Relaxed structures from a DFT study of the gas-phase protolysis Rh(cod)Cp + HCl → Rh(cod)Cl + CpH; cod: 1,5-cyclooctadiene

They can include metastable forms and fragments. Learned potentials proposed many of the starting structures.

The reactants' complex (13 C, 1 Cl, 18 H and 1 Rh atoms, singlet), relaxed in ωB97X-D3(BJ):
33
pbc="F F F"
Rh 0.412 -0.07 0.599
C -1.016 -1.447 -0.085
H -0.851 -2.407 0.417
C -0.135 -1.137 -1.151
H 0.628 -1.891 -1.376
C -0.532 -0.246 -2.329
H -1.604 -0.385 -2.54
H -0.001 -0.591 -3.229
C -0.207 1.237 -2.08
H -0.943 1.894 -2.58
H 0.767 1.475 -2.53
C -0.133 1.57 -0.6
H 0.517 2.419 -0.355
C -1.176 1.276 0.316
H -1.243 1.907 1.208
C -2.482 0.616 -0.119
H -2.693 0.877 -1.167
H -3.316 1.034 0.466
C -2.426 -0.905 0.067
H -3.119 -1.422 -0.624
H -2.764 -1.155 1.086
C 1.484 0.914 2.249
H 1.321 1.96 2.509
C 0.801 -0.206 2.823
H 0.01 -0.167 3.57
C 1.317 -1.37 2.197
H 0.997 -2.394 2.385
C 2.378 -0.982 1.305
H 2.988 -1.659 0.707
C 2.501 0.427 1.357
H 3.221 1.034 0.811
Cl 3.126 -0.132 -2.1
H 2.175 -0.071 -1.21
